Relaxed structures: KY2MnO5

In KY2MnO5, a fraction x of the Y atoms was replaced by La. Every composition used one cell of 9 atoms with 2 of these sites, and the atoms and the lattice relaxed.

KY2MnO5 (Immm), spin-polarized, unstable to distortion according to a learned potential, relaxed in PBEsol:
{"group": "Immm", "cell": {"a": 3.751, "b": 5.776, "c": 10.965}, "sites": [["K", "2a", 0, 0, 0], ["Mn", "2c", 0, 0, 0.5], ["O", "2d", 0, 0.5, 0], ["O", "8l", 0, 0.2257, 0.3521], ["Y", "4j", 0, 0.5, 0.2112]]}

KY2MnO5 (Immm), spin-polarized, unstable to distortion according to a learned potential, relaxed in r2SCAN+rVV10:
{"group": "Immm", "cell": {"a": 3.721, "b": 5.799, "c": 11.117}, "sites": [["K", "2a", 0, 0, 0], ["Mn", "2c", 0, 0, 0.5], ["O", "2d", 0, 0.5, 0], ["O", "8l", 0, 0.227, 0.3519], ["Y", "4j", 0, 0.5, 0.2119]]}

KY2MnO5 (Immm), spin-polarized, unstable to distortion according to a learned potential, relaxed in HISS:
{"group": "Immm", "cell": {"a": 3.675, "b": 5.811, "c": 11.191}, "sites": [["K", "2a", 0, 0, 0], ["Mn", "2c", 0, 0, 0.5], ["O", "2d", 0, 0.5, 0], ["O", "8l", 0, 0.2259, 0.3513], ["Y", "4j", 0, 0.5, 0.2129]]}

KY2MnO5 (Immm), spin-polarized, unstable to distortion according to a learned potential, relaxed in HSE06:
{"group": "Immm", "cell": {"a": 3.684, "b": 5.826, "c": 11.225}, "sites": [["K", "2a", 0, 0, 0], ["Mn", "2c", 0, 0, 0.5], ["O", "2d", 0, 0.5, 0], ["O", "8l", 0, 0.2262, 0.351], ["Y", "4j", 0, 0.5, 0.2129]]}

KLaYMnO5 (Imm2), spin-polarized, unstable to distortion according to a learned potential, relaxed in PBEsol:
{"group": "Imm2", "cell": {"a": 3.817, "b": 5.962, "c": 11.158}, "sites": [["K", "2a", 0, 0, 0.0035], ["La", "2b", 0, 0.5, 0.2129], ["Mn", "2a", 0, 0, 0.4965], ["O", "2b", 0, 0.5, 0.9943], ["O", "4d", 0, 0.2149, 0.356], ["O", "4d", 0, 0.2337, 0.6462], ["Y", "2b", 0, 0.5, 0.7884]]}

KLaYMnO5 (Imm2), spin-polarized, unstable to distortion according to a learned potential, relaxed in r2SCAN+rVV10:
{"group": "Imm2", "cell": {"a": 3.827, "b": 5.982, "c": 11.221}, "sites": [["K", "2a", 0, 0, 0.0032], ["La", "2b", 0, 0.5, 0.2136], ["Mn", "2a", 0, 0, 0.4968], ["O", "2b", 0, 0.5, 0.9942], ["O", "4d", 0, 0.2153, 0.3562], ["O", "4d", 0, 0.2347, 0.6458], ["Y", "2b", 0, 0.5, 0.7883]]}

KLaYMnO5 (Imm2), spin-polarized, unstable to distortion according to a learned potential, relaxed in HISS:
{"group": "Imm2", "cell": {"a": 3.733, "b": 6.015, "c": 11.409}, "sites": [["K", "2a", 0, 0, 0.0049], ["La", "2b", 0, 0.5, 0.2153], ["Mn", "2a", 0, 0, 0.496], ["O", "2b", 0, 0.5, 0.9943], ["O", "4d", 0, 0.2144, 0.3545], ["O", "4d", 0, 0.2344, 0.6467], ["Y", "2b", 0, 0.5, 0.787]]}

KLaYMnO5 (Imm2), spin-polarized, unstable to distortion according to a learned potential, relaxed in HSE06:
{"group": "Imm2", "cell": {"a": 3.74, "b": 6.026, "c": 11.448}, "sites": [["K", "2a", 0, 0, 0.0047], ["La", "2b", 0, 0.5, 0.215], ["Mn", "2a", 0, 0, 0.4956], ["O", "2b", 0, 0.5, 0.9944], ["O", "4d", 0, 0.2152, 0.3544], ["O", "4d", 0, 0.2349, 0.6474], ["Y", "2b", 0, 0.5, 0.7869]]}

KLa2MnO5 (Immm), spin-polarized, unstable to distortion according to a learned potential, relaxed in PBEsol:
{"group": "Immm", "cell": {"a": 3.884, "b": 6.122, "c": 11.33}, "sites": [["K", "2a", 0, 0, 0], ["La", "4j", 0, 0.5, 0.2129], ["Mn", "2c", 0, 0, 0.5], ["O", "2d", 0, 0.5, 0], ["O", "8l", 0, 0.2212, 0.3587]]}

KLa2MnO5 (Immm), spin-polarized, unstable to distortion according to a learned potential, relaxed in r2SCAN+rVV10:
{"group": "Immm", "cell": {"a": 3.898, "b": 6.14, "c": 11.403}, "sites": [["K", "2a", 0, 0, 0], ["La", "4j", 0, 0.5, 0.2133], ["Mn", "2c", 0, 0, 0.5], ["O", "2d", 0, 0.5, 0], ["O", "8l", 0, 0.2222, 0.3591]]}

KLa2MnO5 (Immm), spin-polarized, unstable to distortion according to a learned potential, relaxed in HISS:
{"group": "Immm", "cell": {"a": 3.794, "b": 6.187, "c": 11.611}, "sites": [["K", "2a", 0, 0, 0], ["La", "4j", 0, 0.5, 0.2149], ["Mn", "2c", 0, 0, 0.5], ["O", "2d", 0, 0.5, 0], ["O", "8l", 0, 0.2214, 0.3575]]}

KLa2MnO5 (Immm), spin-polarized, unstable to distortion according to a learned potential, relaxed in HSE06:
{"group": "Immm", "cell": {"a": 3.8, "b": 6.196, "c": 11.643}, "sites": [["K", "2a", 0, 0, 0], ["La", "4j", 0, 0.5, 0.2146], ["Mn", "2c", 0, 0, 0.5], ["O", "2d", 0, 0.5, 0], ["O", "8l", 0, 0.2221, 0.357]]}
